Relaxed point defects in ZnMg4Se5 (Cmc21)

Each is one defect in a periodic cell, named by the atoms that it adds and removes. Nearby atoms may have rearranged, and its site needn't be the most stable one. Unless it was free, the lattice is the bulk crystal's, which may come from another functional.

One Se vacancy (Mg24Se29Zn6, charge -2), relaxed in r2SCAN:
59
Lattice="0 7.2317 -6.7607 -10.4581 3.6158 0 0 7.2317 13.5214" pbc="T T T"
Se -1.999 6.063 -4.178
Se -4.067 9.634 -4.212
Se -8.477 9.784 -4.125
Mg -1.634 8.687 -3.691
Mg -6.298 8.565 -3.4
Zn -10.446 8.498 -3.262
Se -1.933 8.49 -0.966
Se -8.493 12.086 -0.865
Se -0.003 4.615 -0.841
Se -8.477 4.845 -0.781
Se -4.178 4.894 -0.803
Se -6.266 8.503 -0.832
Mg -4.078 9.642 -0.104
Mg -4.127 2.443 -0.02
Mg -1.95 6.036 -0.023
Mg -6.346 6.056 -0.027
Mg -8.488 9.625 -0.032
Zn 0.001 9.688 0.02
Zn -0.136 1.723 0.73
Se -6.359 6.008 2.544
Se -4.126 9.602 2.503
Se -10.455 13.336 2.507
Se -6.269 13.262 2.542
Se -1.914 5.906 2.565
Se -8.461 9.604 2.553
Mg -8.81 5.23 3.23
Mg -4.135 4.874 3.279
Mg -2.018 8.331 3.334
Mg -6.32 8.461 3.285
Mg -8.4 12.016 3.339
Mg -4.146 12.036 3.35
Zn -0.001 12.037 3.357
Zn -10.172 7.67 3.508
Se -4.204 4.871 5.893
Se -6.292 8.466 5.9
Se -2.024 8.476 5.942
Se -0.013 11.982 5.852
Se -8.443 12.091 5.946
Se -4.225 12.06 5.93
Se -0.003 4.782 6.012
Se -6.3 15.717 5.985
Mg -6.364 6.016 6.701
Mg -2.067 6.021 6.745
Mg -4.179 9.638 6.739
Mg -8.414 9.646 6.784
Zn -0.002 9.68 6.757
Mg -2.085 13.247 6.764
Mg -6.324 13.286 6.782
Mg -8.44 16.904 6.818
Se -0.007 9.793 9.22
Se -2.022 6.024 9.326
Se -4.215 9.693 9.309
Se -8.438 9.661 9.37
Se -6.304 13.314 9.353
Mg -2.063 8.493 10.087
Mg -6.305 8.457 10.173
Mg -8.449 12.123 10.188
Mg -4.138 12.146 10.158
Se -2.124 8.387 12.611

One Se vacancy (Mg24Se29Zn6, charge -1, atomic moments summing to 0.5 μB), relaxed in r2SCAN:
59
Lattice="0 7.2317 -6.7607 -10.4581 3.6158 0 0 7.2317 13.5214" pbc="T T T"
Se -1.963 6.081 -4.162
Se -4.105 9.637 -4.217
Se -8.505 9.761 -4.118
Mg -1.728 8.679 -3.667
Mg -6.314 8.541 -3.403
Zn -10.449 8.433 -3.277
Se -1.936 8.474 -0.971
Se -8.499 12.093 -0.908
Se -0.001 4.582 -0.796
Se -4.18 4.885 -0.81
Se -6.263 8.497 -0.836
Se -8.494 4.856 -0.729
Mg -8.457 9.633 -0.058
Mg -4.078 9.636 -0.096
Mg -4.151 2.435 -0.026
Mg -1.979 6.028 -0.041
Mg -6.336 6.057 -0.025
Zn -0.002 9.677 0.007
Zn -0.081 2.224 0.582
Se -6.352 6.016 2.549
Se -8.475 9.571 2.536
Se -4.121 9.582 2.507
Se -6.276 13.224 2.539
Se -10.453 13.331 2.485
Se -1.915 5.891 2.555
Mg -8.75 5.174 3.203
Mg -4.152 4.855 3.313
Zn -10.343 7.925 3.328
Mg -6.304 8.46 3.316
Mg -2.005 8.346 3.356
Mg -8.414 12.01 3.355
Mg -4.137 12.02 3.358
Zn 0 12.024 3.378
Se -0.001 4.737 5.891
Se -4.19 4.862 5.907
Se -6.279 8.466 5.918
Se -0.008 11.961 5.864
Se -8.457 12.067 5.95
Se -4.207 12.06 5.946
Se -2.014 8.454 5.951
Se -6.305 15.698 5.976
Mg -6.355 6.013 6.699
Mg -2.04 6 6.753
Mg -8.427 9.618 6.77
Mg -4.157 9.631 6.772
Zn -0.006 9.665 6.766
Mg -2.063 13.236 6.774
Mg -6.33 13.261 6.781
Mg -8.443 16.883 6.818
Se -0.002 9.763 9.243
Se -2.009 6.019 9.342
Se -8.448 9.642 9.362
Se -4.19 9.67 9.35
Se -6.309 13.295 9.357
Mg -4.132 12.144 10.145
Mg -6.311 8.431 10.158
Mg -2.043 8.479 10.164
Mg -8.442 12.097 10.215
Se -2.045 8.433 12.729

One Se vacancy (Mg24Se29Zn6, charge -3, atomic moments summing to 0.3 μB), loosely relaxed in r2SCAN:
59
Lattice="0 7.2317 -6.7607 -10.4581 3.6158 0 0 7.2317 13.5214" pbc="T T T"
Se -1.988 6.15 -4.163
Se -4.184 9.632 -4.216
Se -8.466 9.713 -4.126
Mg -1.666 8.913 -3.655
Mg -6.328 8.513 -3.382
Zn -0.019 4.902 -3.261
Se -1.954 8.492 -0.928
Se -0.014 4.623 -0.842
Se -8.431 4.85 -0.818
Se -4.157 4.876 -0.828
Se -6.262 8.477 -0.811
Se -8.47 12.052 -0.836
Mg -4.086 9.641 -0.084
Mg -4.11 2.43 -0.014
Mg -6.316 6.023 -0.014
Mg -1.959 6.047 -0.016
Mg -8.487 9.596 -0.003
Zn -10.449 13.295 0.003
Zn -0.075 1.835 0.885
Se -1.956 6.016 2.547
Se -4.191 9.654 2.52
Se -10.453 13.345 2.504
Se -6.261 5.991 2.55
Se -8.525 9.529 2.572
Se -6.294 13.268 2.552
Mg -8.717 5.168 3.201
Mg -4.077 4.857 3.282
Mg -6.359 8.432 3.284
Mg -2.068 8.405 3.312
Mg -8.425 11.957 3.311
Zn -10.402 7.46 3.442
Mg -4.155 12.077 3.355
Zn -10.447 15.653 3.361
Se -4.187 4.867 5.905
Se -6.28 8.456 5.906
Se -2.017 8.476 5.934
Se -0.005 11.988 5.857
Se -8.44 12.082 5.93
Se -4.198 12.07 5.935
Se -10.436 8.377 5.991
Se -6.3 15.718 5.971
Mg -6.354 6.001 6.706
Mg -2.03 6.002 6.722
Mg -4.169 9.639 6.726
Mg -8.415 9.632 6.772
Zn -10.456 13.296 6.758
Mg -6.317 13.286 6.754
Mg -2.06 13.292 6.784
Mg -8.43 16.933 6.819
Se -0.011 9.79 9.219
Se -2.014 6.017 9.308
Se -4.208 9.696 9.292
Se -6.28 13.282 9.319
Se -8.437 9.664 9.357
Mg -2.068 8.481 10.093
Mg -4.097 12.158 10.137
Mg -6.305 8.472 10.169
Mg -8.428 12.126 10.176
Se -2.107 8.4 12.602

One Mg vacancy (Mg23Se30Zn6, charge -2), relaxed in r2SCAN:
59
Lattice="0 7.2317 -6.7607 -10.4581 3.6158 0 0 7.2317 13.5214" pbc="T T T"
Se -1.988 6.006 -4.198
Se -8.443 9.612 -4.179
Se -4.175 9.598 -4.18
Zn -10.447 8.424 -3.26
Mg -6.298 8.443 -3.348
Mg -2.024 8.454 -3.297
Se -0.114 4.767 -0.87
Se -8.461 4.842 -0.792
Se -4.158 4.882 -0.768
Se -2.008 8.385 -0.778
Se -6.306 8.462 -0.787
Se -8.458 12.061 -0.8
Zn -0.1 9.621 -0.071
Mg -4.127 2.515 -0.002
Mg -6.26 5.99 -0.022
Zn -10.454 6.149 -0.028
Mg -8.519 9.573 -0.037
Mg -4.088 9.581 -0.047
Se -2.004 5.993 2.538
Se -10.455 6.113 2.474
Se -0.002 9.741 2.459
Se -6.274 5.98 2.582
Se -8.454 9.607 2.574
Se -4.174 9.615 2.561
Se -6.272 13.249 2.561
Mg -4.073 4.83 3.346
Mg -6.311 8.419 3.338
Mg -2.033 8.366 3.322
Mg -4.132 12.039 3.344
Mg -8.427 12.053 3.337
Mg -8.425 4.84 3.382
Zn -0.09 4.827 3.356
Zn -0.002 12.018 3.363
Se -4.195 4.823 5.949
Se -10.431 8.344 5.86
Se -6.262 8.457 5.937
Se -1.998 8.469 5.942
Se -8.438 12.082 5.941
Se -4.173 12.081 5.924
Se -10.454 15.584 5.85
Se -6.262 15.696 5.958
Mg -6.324 6.003 6.733
Mg -2.041 5.993 6.688
Mg -8.409 9.623 6.745
Mg -4.133 9.651 6.753
Zn 0 9.668 6.769
Mg -6.297 13.271 6.77
Mg -2.039 13.271 6.776
Mg -8.406 16.871 6.77
Se -10.441 13.36 9.235
Se -1.998 6.02 9.301
Se -8.442 9.633 9.336
Se -4.173 9.645 9.324
Se -6.257 13.233 9.334
Mg -2.031 8.469 10.144
Mg -6.293 8.451 10.152
Mg -8.4 12.089 10.164
Mg -4.109 12.08 10.265
Se -2.01 8.462 12.709

One Mg vacancy (Mg23Se30Zn6, charge -1, atomic moments summing to 0.6 μB), relaxed in r2SCAN:
59
Lattice="0 7.2317 -6.7607 -10.4581 3.6158 0 0 7.2317 13.5214" pbc="T T T"
Se -2.003 5.997 -4.206
Se -8.463 9.608 -4.165
Se -4.17 9.589 -4.174
Mg -6.31 8.437 -3.355
Zn -0.024 4.795 -3.317
Mg -2.03 8.423 -3.316
Se -0.091 4.728 -0.889
Se -8.437 4.855 -0.789
Se -4.121 4.88 -0.773
Se -2.011 8.415 -0.761
Se -6.324 8.475 -0.79
Se -8.463 12.073 -0.803
Mg -4.111 2.483 0.004
Zn -0.009 2.477 -0.024
Mg -6.247 6.021 -0.013
Mg -8.514 9.612 -0.013
Mg -4.126 9.607 -0.028
Zn -0.065 9.635 -0.034
Se -0.01 2.49 2.474
Se -10.447 13.365 2.463
Se -6.278 5.985 2.574
Se -1.979 6.013 2.554
Se -8.448 9.616 2.579
Se -4.182 9.622 2.561
Se -6.27 13.246 2.558
Mg -4.1 4.818 3.321
Zn -0.036 4.812 3.344
Mg -2.032 8.425 3.332
Mg -8.426 4.837 3.379
Mg -6.308 8.421 3.355
Mg -4.137 12.048 3.359
Mg -8.415 12.066 3.357
Zn -10.45 15.648 3.364
Se 0 4.725 5.841
Se -10.449 15.581 5.847
Se -4.183 4.831 5.919
Se -6.269 8.456 5.94
Se -2 8.469 5.939
Se -4.181 12.081 5.932
Se -8.441 12.08 5.951
Se -6.26 15.711 5.966
Mg -6.314 6.011 6.737
Mg -2.048 6.006 6.712
Mg -8.417 9.62 6.742
Mg -4.14 9.652 6.756
Mg -2.039 13.247 6.758
Zn -10.455 13.284 6.764
Mg -6.299 13.277 6.774
Mg -8.412 16.87 6.774
Se -10.445 13.35 9.236
Se -1.998 6.011 9.308
Se -8.441 9.631 9.331
Se -4.175 9.634 9.328
Se -6.256 13.232 9.344
Mg -2.035 8.458 10.135
Mg -6.298 8.445 10.153
Mg -8.4 12.081 10.155
Mg -4.117 12.061 10.232
Se -2.004 8.446 12.706

One Zn vacancy (Mg24Se30Zn5, charge -2), relaxed in r2SCAN:
59
Lattice="0 7.2317 -6.7607 -10.4581 3.6158 0 0 7.2317 13.5214" pbc="T T T"
Se -2.019 6.017 -4.201
Se -8.438 9.632 -4.201
Se -4.189 9.606 -4.188
Mg -6.325 8.442 -3.377
Mg -1.975 8.492 -3.421
Zn -10.454 8.48 -3.306
Se -0.001 4.689 -0.923
Se -8.448 4.837 -0.797
Se -4.17 4.84 -0.794
Se -6.281 8.449 -0.805
Se -2.024 8.452 -0.808
Se -8.442 12.066 -0.811
Mg -1.964 5.963 -0.056
Mg -8.496 9.577 -0.061
Mg -4.091 2.368 -0.03
Mg -6.361 5.964 -0.041
Mg -4.159 9.629 -0.027
Zn -0.009 9.64 -0.042
Se 0 2.51 2.442
Se -10.457 13.365 2.459
Se -6.271 5.998 2.566
Se -1.993 6.007 2.566
Se -8.467 9.627 2.563
Se -4.183 9.632 2.559
Se -6.273 13.251 2.558
Mg -4.137 4.81 3.332
Mg -8.484 4.873 3.335
Mg -6.332 8.427 3.334
Mg -2.037 8.44 3.349
Zn -0.003 4.69 3.371
Mg -8.418 12.06 3.357
Mg -4.135 12.066 3.381
Zn -10.451 15.662 3.396
Se -4.178 4.845 5.931
Se -10.453 8.35 5.876
Se -6.278 8.46 5.928
Se -2.007 8.457 5.937
Se -0.008 11.965 5.86
Se -8.453 12.077 5.942
Se -4.197 12.051 5.945
Se -6.286 15.676 5.96
Mg -6.321 6.02 6.737
Mg -2.064 13.317 6.729
Mg -8.405 16.936 6.728
Mg -2.037 6.011 6.751
Mg -8.417 9.635 6.76
Mg -4.143 9.636 6.765
Zn -0.004 9.683 6.788
Mg -6.311 13.263 6.774
Se -10.457 13.371 9.229
Se -2.002 6.022 9.326
Se -8.446 9.635 9.333
Se -4.18 9.626 9.326
Se -6.274 13.229 9.334
Mg -6.307 8.458 10.166
Mg -2.027 8.478 10.233
Mg -8.423 12.093 10.236
Mg -4.127 12.068 10.168
Se -2.023 8.446 12.722

One Zn vacancy (Mg24Se30Zn5, charge -1, atomic moments summing to 0.6 μB), relaxed in r2SCAN:
59
Lattice="0 7.2317 -6.7607 -10.4581 3.6158 0 0 7.2317 13.5214" pbc="T T T"
Se -2.014 6.019 -4.201
Se -8.456 9.615 -4.17
Se -4.184 9.609 -4.195
Zn -0.018 4.808 -3.361
Mg -6.317 8.433 -3.374
Mg -1.98 8.497 -3.448
Se -0.048 4.72 -0.929
Se -8.473 4.809 -0.772
Se -4.198 4.859 -0.806
Se -6.283 8.441 -0.804
Se -2.008 8.462 -0.842
Se -8.464 12.043 -0.81
Mg -4.087 2.416 -0.018
Mg -6.376 5.983 -0.009
Mg -2.033 6.003 -0.028
Mg -8.464 9.565 -0.02
Mg -4.152 9.629 -0.025
Zn -0.007 9.648 -0.022
Se -10.427 6.164 2.421
Se -0.001 9.742 2.463
Se -6.271 5.995 2.576
Se -1.999 6.011 2.567
Se -8.453 9.631 2.572
Se -4.179 9.624 2.556
Se -6.273 13.247 2.559
Mg -8.463 4.866 3.347
Mg -4.136 4.812 3.35
Zn -10.45 8.36 3.375
Mg -6.319 8.428 3.353
Mg -2.039 8.447 3.361
Mg -8.415 12.07 3.364
Mg -4.141 12.057 3.38
Zn -10.448 15.653 3.383
Se -4.183 4.839 5.935
Se -10.455 8.344 5.866
Se -6.275 8.457 5.937
Se -2.007 8.458 5.945
Se -8.448 12.077 5.947
Se -10.444 15.571 5.854
Se -4.171 12.084 5.952
Se -6.245 15.681 5.969
Mg -6.328 6.014 6.739
Mg -2.044 6.008 6.747
Mg -2.014 13.3 6.729
Mg -8.392 16.886 6.748
Mg -8.415 9.631 6.758
Mg -4.143 9.65 6.759
Zn -0.001 9.67 6.769
Mg -6.309 13.258 6.78
Se -0.001 9.74 9.222
Se -2.001 6.01 9.327
Se -8.447 9.63 9.337
Se -4.19 9.634 9.324
Se -6.297 13.225 9.348
Mg -6.31 8.448 10.162
Mg -2.045 8.467 10.16
Mg -8.442 12.072 10.225
Mg -4.145 12.071 10.153
Se -1.991 8.479 12.68

One interstitial Se atom (Mg24Se31Zn6, charge -2), loosely relaxed in r2SCAN:
61
Lattice="0 7.2317 -6.7607 -10.4581 3.6158 0 0 7.2317 13.5214" pbc="T T T"
Se -2.018 6.063 -4.257
Se -8.501 9.672 -4.203
Se -4.236 9.669 -4.208
Mg -6.361 8.445 -3.465
Zn -0.034 4.86 -3.348
Mg -2.152 8.458 -3.321
Se -8.511 4.88 -0.857
Se -4.188 4.873 -0.885
Se -10.417 8.425 -0.88
Se -6.296 8.395 -0.94
Se -8.531 12.093 -0.871
Se -2.14 8.486 -0.755
Mg -6.339 6.039 -0.053
Mg -4.132 2.476 0.002
Zn -0.07 2.499 -0.046
Mg -2.05 6.039 -0.007
Zn -0.064 9.577 0.034
Mg -8.273 9.705 0.231
Mg -6.33 13.146 0.219
Mg -4.313 9.707 0.258
Se -6.298 10.823 1.646
Se -0.13 2.384 2.428
Se -2.112 5.894 2.548
Se -6.356 6.103 2.501
Se -10.244 13.286 2.49
Se -8.852 9.404 2.785
Se -3.723 9.354 2.8
Se -6.18 13.767 2.764
Mg -6.294 8.655 3.236
Mg -4.339 11.897 3.182
Mg -8.097 11.976 3.201
Zn -10.456 15.597 3.319
Mg -8.461 4.912 3.356
Mg -4.28 4.892 3.383
Zn -0.278 4.586 3.495
Mg -1.653 8.232 3.509
Se -0.004 11.952 5.824
Se -4.217 12.056 5.836
Se -4.159 4.872 5.905
Se -6.288 8.376 5.875
Se -8.416 12.06 5.859
Se -0.079 4.655 5.958
Se -6.306 15.837 6.011
Se -1.925 8.406 6.073
Mg -8.405 9.587 6.636
Mg -4.177 9.609 6.618
Mg -6.311 13.31 6.595
Mg -2.091 13.227 6.655
Mg -2.072 5.96 6.828
Zn -10.385 13.269 6.755
Mg -8.491 16.921 6.76
Se -4.14 9.77 9.225
Se -0.044 9.802 9.231
Se -6.305 13.26 9.203
Se -8.545 9.746 9.259
Se -2.064 5.935 9.388
Mg -2.105 8.433 10.044
Mg -8.46 12.159 10.08
Mg -4.146 12.15 10.063
Mg -6.325 8.863 10.208
Se -2.049 8.473 12.641

One interstitial Se atom (Mg24Se31Zn6, charge -1, atomic moments summing to 0.7 μB), loosely relaxed in r2SCAN:
61
Lattice="0 7.2317 -6.7607 -10.4581 3.6158 0 0 7.2317 13.5214" pbc="T T T"
Se -2.005 6.062 -4.25
Se -8.484 9.656 -4.205
Se -4.215 9.668 -4.198
Mg -6.342 8.438 -3.468
Zn -0.029 4.854 -3.367
Mg -2.127 8.453 -3.331
Se -0.016 4.782 -0.902
Se -4.192 4.872 -0.86
Se -6.318 8.389 -0.931
Se -8.549 12.106 -0.899
Se -8.5 4.86 -0.845
Se -2.13 8.489 -0.761
Zn -0.064 2.467 -0.083
Mg -4.134 2.466 0.002
Mg -6.342 6.022 -0.041
Mg -2.07 6.041 0.01
Zn -0.074 9.614 0
Mg -8.373 9.671 0.054
Mg -4.329 9.64 0.22
Se -6.494 10.748 1.726
Se -0.098 2.398 2.405
Se -6.316 6.079 2.522
Se -10.265 13.334 2.46
Se -2.082 5.927 2.593
Se -8.791 9.447 2.68
Se -6.114 13.714 2.697
Se -3.769 9.423 2.752
Mg -8.44 4.89 3.324
Mg -6.243 8.573 3.296
Mg -4.254 11.946 3.27
Mg -8.135 12.097 3.253
Zn -10.435 15.637 3.338
Mg -4.256 4.856 3.435
Zn -0.272 4.563 3.464
Mg -1.681 8.306 3.495
Se -0.009 11.94 5.826
Se -0.065 4.693 5.899
Se -6.297 8.415 5.891
Se -8.423 12.074 5.866
Se -4.215 12.06 5.873
Se -4.234 4.832 5.995
Se -6.297 15.805 5.992
Se -1.95 8.405 6.051
Mg -6.312 13.305 6.646
Mg -8.411 9.621 6.669
Mg -4.168 9.622 6.662
Mg -2.079 13.233 6.673
Mg -2.092 5.96 6.815
Zn -10.409 13.264 6.764
Mg -8.48 16.893 6.753
Mg -6.403 5.975 6.918
Se -4.12 9.77 9.246
Se -0.029 9.793 9.231
Se -6.294 13.249 9.233
Se -8.504 9.73 9.27
Se -2.03 5.952 9.37
Mg -2.083 8.44 10.056
Mg -8.448 12.149 10.097
Mg -4.131 12.152 10.088
Mg -6.286 8.824 10.196
Se -2.052 8.464 12.644

One interstitial Mg atom (Mg25Se30Zn6, charge +1, atomic moments summing to 0.4 μB), loosely relaxed in r2SCAN:
61
Lattice="0 7.2317 -6.7607 -10.4581 3.6158 0 0 7.2317 13.5214" pbc="T T T"
Se -2.022 5.969 -4.185
Se -8.472 9.587 -4.18
Se -4.191 9.58 -4.172
Zn -0.023 4.776 -3.383
Mg -6.336 8.398 -3.401
Mg -2.036 8.417 -3.408
Se -0.011 4.695 -0.912
Se -8.481 4.815 -0.806
Se -4.199 4.806 -0.797
Se -6.301 8.426 -0.83
Se -1.997 8.404 -0.813
Se -8.417 12.024 -0.846
Mg -4.203 9.659 -0.166
Zn -10.373 13.202 -0.143
Mg -4.16 2.385 0.023
Zn -0.01 2.42 0.001
Mg -6.336 5.993 -0.037
Mg -2.055 5.952 -0.013
Mg -8.432 9.581 -0.028
Mg -2.005 10.809 1.382
Se -6.285 6.009 2.52
Se -10.451 6.097 2.474
Se -8.424 9.61 2.546
Se -4.12 9.633 2.544
Se -6.31 13.247 2.548
Se -10.453 13.316 2.493
Se -1.986 5.944 2.572
Mg -8.4 4.808 3.326
Mg -4.178 4.798 3.313
Zn -10.41 8.379 3.353
Mg -6.314 8.404 3.368
Mg -8.367 12.013 3.403
Mg -2.037 8.316 3.465
Mg -4.23 12.1 3.456
Zn -10.362 15.686 3.468
Se -10.413 8.329 5.832
Se -4.292 4.902 5.858
Se -6.264 8.487 5.92
Se -0.007 11.936 5.886
Se -2.002 8.471 5.995
Se -8.46 12.067 5.954
Se -4.201 12.076 5.983
Se -6.291 15.677 5.967
Mg -2.086 6.019 6.63
Mg -6.353 6.071 6.735
Mg -8.395 9.625 6.745
Mg -4.158 9.651 6.784
Mg -2.05 13.237 6.771
Zn -10.432 13.267 6.793
Mg -6.333 13.261 6.788
Mg -8.422 16.847 6.772
Se -0.003 9.709 9.248
Se -2.006 5.976 9.345
Se -8.434 9.611 9.325
Se -4.182 9.587 9.339
Se -6.281 13.196 9.342
Mg -6.306 8.432 10.174
Mg -2.042 8.48 10.177
Mg -4.151 12.02 10.158
Mg -8.42 12.059 10.15
Se -2.016 8.445 12.735

One interstitial Zn atom (Mg24Se30Zn7, charge +2), relaxed in r2SCAN:
61
Lattice="0 7.2317 -6.7607 -10.4581 3.6158 0 0 7.2317 13.5214" pbc="T T T"
Se -4.216 9.573 -4.217
Se -2.034 5.994 -4.114
Se -8.458 9.608 -4.107
Mg -6.323 8.382 -3.369
Mg -2.084 8.451 -3.392
Zn -0.016 4.812 -3.347
Se -0.026 4.709 -0.874
Se -8.484 4.809 -0.817
Se -4.224 4.822 -0.802
Se -6.294 8.428 -0.812
Se -2.054 8.445 -0.808
Se -8.449 12.063 -0.8
Zn -0.027 9.522 -0.126
Mg -4.171 2.397 -0.02
Zn -0.028 2.398 -0.038
Mg -6.35 6.006 -0.013
Mg -2.091 5.982 -0.045
Mg -8.419 9.595 -0.042
Mg -4.196 9.627 -0.023
Se -0.022 2.472 2.455
Se -4.205 9.61 2.537
Se -0.004 9.786 2.504
Se -6.241 13.229 2.525
Se -6.304 5.981 2.551
Se -2.054 6.028 2.557
Se -8.445 9.649 2.562
Zn -0.022 4.816 2.955
Mg -4.193 4.764 3.317
Mg -6.314 8.393 3.336
Mg -8.356 12.093 3.347
Mg -8.42 4.83 3.376
Mg -2.101 8.467 3.355
Mg -4.161 12 3.368
Zn -10.429 15.681 3.87
Se -0.019 4.736 5.811
Se -4.23 4.809 5.893
Se -6.237 8.451 5.906
Se -2.007 8.517 5.924
Se -8.46 12.13 5.916
Se -4.19 12.103 5.918
Se -6.314 15.702 5.918
Se -0.017 11.978 6.163
Mg -2.191 6.088 6.579
Mg -8.31 9.699 6.558
Mg -6.315 6.031 6.726
Zn 0 9.599 6.838
Mg -4.151 9.692 6.751
Mg -6.308 13.291 6.756
Mg -2.133 13.287 6.86
Mg -8.357 16.897 6.869
Zn -0.021 4.791 8.167
Se -1.949 5.962 9.287
Se -8.523 9.567 9.287
Se -4.195 9.598 9.307
Se -0.016 9.729 9.272
Se -6.298 13.184 9.312
Mg -6.285 8.392 10.13
Mg -2.053 8.487 10.145
Mg -8.439 12.095 10.149
Mg -4.173 12.025 10.167
Se -2.033 8.434 12.702

Se in place of one Mg atom (Mg23Se31Zn6, charge +2), relaxed in r2SCAN:
60
Lattice="0 7.2317 -6.7607 -10.4581 3.6158 0 0 7.2317 13.5214" pbc="T T T"
Se -2 6.009 -4.213
Se -8.458 9.623 -4.182
Se -4.177 9.606 -4.177
Zn -0.013 4.797 -3.52
Mg -2.038 8.432 -3.456
Mg -6.327 8.418 -3.403
Se -0.004 4.695 -0.919
Se -4.181 4.814 -0.836
Se -8.443 4.862 -0.822
Se -6.307 8.475 -0.832
Se -1.98 8.506 -0.8
Se -8.43 12.084 -0.824
Mg -4.125 2.299 0.034
Zn -0.018 2.308 0.04
Se -2.046 6.005 -0.009
Mg -6.372 6.093 0.03
Mg -8.385 9.688 0.034
Mg -4.231 9.683 0.037
Zn -10.328 13.332 0.044
Se -10.449 6.102 2.478
Se -10.429 13.364 2.474
Se -6.271 6.018 2.564
Se -1.979 6 2.583
Se -8.444 9.636 2.584
Se -4.194 9.622 2.572
Se -6.268 13.223 2.573
Mg -8.393 4.829 3.367
Mg -4.216 4.781 3.385
Zn -10.337 8.356 3.384
Mg -6.306 8.442 3.415
Mg -2.036 8.573 3.388
Mg -8.395 12.09 3.414
Mg -4.148 12.06 3.408
Zn -10.441 15.666 3.391
Se -0.041 4.724 5.827
Se -4.159 4.843 5.926
Se -2.012 8.441 5.94
Se -10.445 15.559 5.856
Se -6.277 15.723 5.949
Se -6.288 8.454 5.96
Se -8.457 12.07 5.975
Se -4.198 12.072 5.972
Zn -0.005 9.651 6.741
Mg -2.038 13.203 6.71
Mg -8.428 16.86 6.748
Mg -6.289 6.04 6.777
Mg -2.054 6.022 6.797
Mg -8.422 9.624 6.756
Mg -4.158 9.637 6.76
Mg -6.324 13.273 6.759
Se -0.005 9.728 9.228
Se -8.456 9.613 9.329
Se -4.179 9.588 9.336
Se -6.274 13.23 9.341
Se -2.001 5.986 9.354
Mg -4.132 12.029 9.987
Mg -6.324 8.421 10.131
Mg -2.038 8.434 10.117
Mg -8.417 12.053 10.103
Se -1.997 8.434 12.703

Se in place of one Mg atom (Mg23Se31Zn6, charge -2), relaxed in r2SCAN:
60
Lattice="0 7.2317 -6.7607 -10.4581 3.6158 0 0 7.2317 13.5214" pbc="T T T"
Se -1.958 6.03 -4.193
Se -8.405 9.649 -4.196
Se -4.197 9.668 -4.162
Zn -10.402 8.437 -3.411
Mg -2.07 8.478 -3.38
Mg -6.29 8.463 -3.267
Se -9.545 4.492 -0.964
Se -0.011 4.814 -0.901
Se -7.081 4.699 -0.807
Se -4.114 4.89 -0.825
Se -6.269 8.436 -0.767
Se -2.013 8.511 -0.792
Se -8.462 12.071 -0.806
Mg -4.385 2.544 0.024
Mg -2.064 6.065 0.014
Mg -8.33 9.597 -0.014
Mg -4.224 9.627 -0.01
Zn -10.447 13.274 0.008
Zn -0.318 2.623 0.11
Se -0.015 2.542 2.535
Se -6.231 13.231 2.514
Se -10.423 13.375 2.491
Se -6.241 6.035 2.634
Se -1.987 6.03 2.608
Se -8.432 9.636 2.59
Se -4.144 9.647 2.587
Mg -8.331 4.883 3.344
Mg -4.185 4.874 3.415
Mg -6.279 8.399 3.368
Zn -10.442 8.452 3.404
Mg -2.014 8.474 3.389
Mg -8.368 12.078 3.36
Mg -4.092 12.075 3.368
Zn -10.372 15.669 3.446
Se -10.421 8.354 5.89
Se -8.392 12.023 5.937
Se -4.063 12.036 5.933
Se -10.388 15.497 5.902
Se -6.263 15.509 5.895
Se -4.112 4.857 6.003
Se -1.94 8.427 5.976
Se -6.217 8.488 5.965
Mg -6.292 6.022 6.672
Mg -6.221 13.154 6.748
Mg -1.938 13.295 6.747
Mg -8.257 16.892 6.728
Mg -1.991 6.008 6.825
Mg -8.366 9.609 6.777
Mg -4.065 9.631 6.776
Zn -10.385 13.243 6.801
Se -8.381 9.635 9.341
Se -4.099 9.636 9.333
Se -6.187 13.29 9.268
Se -10.327 13.352 9.258
Se -1.925 6.058 9.406
Mg -6.24 8.436 10.119
Mg -1.933 8.526 10.239
Mg -4.111 12.08 10.186
Mg -8.198 12.067 10.321
Se -2.288 8.523 12.792

Se in place of one Mg atom (Mg23Se31Zn6, charge -4), loosely relaxed in r2SCAN:
60
Lattice="0 7.2317 -6.7607 -10.4581 3.6158 0 0 7.2317 13.5214" pbc="T T T"
Se -8.453 9.715 -4.312
Se -2.054 6.04 -4.238
Se -4.264 9.727 -4.151
Zn -0.011 4.907 -3.499
Mg -2.102 8.488 -3.485
Mg -6.359 8.47 -3.356
Mg -4.384 4.785 -2.943
Se -6.652 3.892 -1.472
Se -10.288 8.355 -0.962
Se -1.901 8.577 -0.864
Se -6.23 8.423 -0.831
Se -8.38 12.096 -0.801
Se -3.805 5.207 -0.546
Mg -4.164 9.588 -0.081
Zn -0.512 2.53 -0.022
Mg -4.775 2.872 0.01
Mg -1.696 6.165 0.037
Mg -8.243 9.597 -0.033
Zn -10.373 13.298 -0.017
Se -0.016 2.565 2.444
Se -4.11 9.679 2.541
Se -10.399 13.329 2.466
Se -6.271 6.063 2.574
Se -8.378 9.666 2.579
Se -6.207 13.402 2.599
Se -1.905 6.092 2.65
Mg -8.352 4.902 3.323
Mg -4.169 4.927 3.333
Zn -10.402 8.45 3.383
Mg -6.225 8.417 3.353
Mg -1.997 8.514 3.431
Mg -8.285 12.132 3.369
Mg -4.132 12.121 3.413
Zn -10.42 15.631 3.424
Se -10.4 8.353 5.859
Se -8.397 11.92 5.93
Se -10.456 15.366 5.853
Se -4.094 4.856 5.97
Se -1.944 8.381 6.001
Se -6.114 8.493 5.953
Se -3.945 12.028 5.961
Se -6.365 15.203 6.127
Mg -8.352 16.844 6.526
Mg -8.321 9.524 6.733
Mg -1.785 13.57 6.67
Mg -1.984 5.978 6.849
Mg -6.217 6.055 6.786
Zn -10.359 13.174 6.814
Mg -3.984 9.671 6.912
Mg -6.173 12.908 6.869
Se -8.48 9.555 9.244
Se -6.294 13.266 9.346
Se -10.355 13.383 9.253
Se -1.956 6.069 9.425
Se -4.022 9.645 9.441
Mg -8.369 11.967 10.387
Mg -1.818 8.509 10.511
Mg -6.281 8.866 10.52
Se -10.052 11.456 12.379
Se -2.707 8.757 12.92
